Relaxed structures from a DFT study of the gas-phase protolysis Rh(C2H4)2Cp + HCOOH → Rh(C2H4)2(HCOO) + CpH

They can include metastable forms and fragments. Learned potentials proposed many of the starting structures.

A free molecule (5 C, 9 H, 2 O and 1 Rh atoms, singlet), relaxed in ωB97X-D3(BJ):
17
pbc="F F F"
Rh 0.338 -0.027 0.221
C -0.834 1.632 -0.29
H -1.259 1.58 -1.297
H -0.211 2.512 -0.093
C -1.434 0.936 0.766
H -1.271 1.257 1.801
H -2.332 0.333 0.601
C 0.033 -0.828 -1.684
H 1.007 -1.238 -1.974
H -0.406 -0.122 -2.395
C -0.77 -1.507 -0.761
H -0.441 -2.462 -0.333
H -1.851 -1.338 -0.739
O 1.585 0.777 1.758
C 2.387 -0.184 1.563
H 3.312 -0.256 2.17
O 2.147 -1.065 0.685

The reactants' complex (10 C, 15 H, 2 O and 1 Rh atoms, singlet), relaxed in ωB97X-D3(BJ):
28
pbc="F F F"
Rh -0.347 -0.082 0.548
C -2.302 0.463 -0.044
H -2.755 1.223 0.597
H -2.907 -0.441 -0.169
C -1.39 0.84 -1.053
H -1.286 0.232 -1.958
H -1.141 1.897 -1.187
C 0.495 1.79 1.036
H 0.247 2.59 0.332
H 1.568 1.682 1.227
C -0.44 1.411 2.028
H -1.408 1.916 2.089
H -0.086 1.002 2.98
C 0.158 -1.995 -0.498
H -0.045 -2.16 -1.555
C -0.718 -2.309 0.601
H -1.708 -2.755 0.513
C -0.075 -1.939 1.805
H -0.475 -2.045 2.812
C 1.188 -1.351 1.45
H 1.929 -0.969 2.154
C 1.359 -1.453 0.03
H 2.24 -1.163 -0.54
O 1.132 -0.406 -3.236
C 1.697 0.638 -3.033
H 2.338 1.149 -3.78
O 1.657 1.344 -1.903
H 1.071 0.891 -1.247
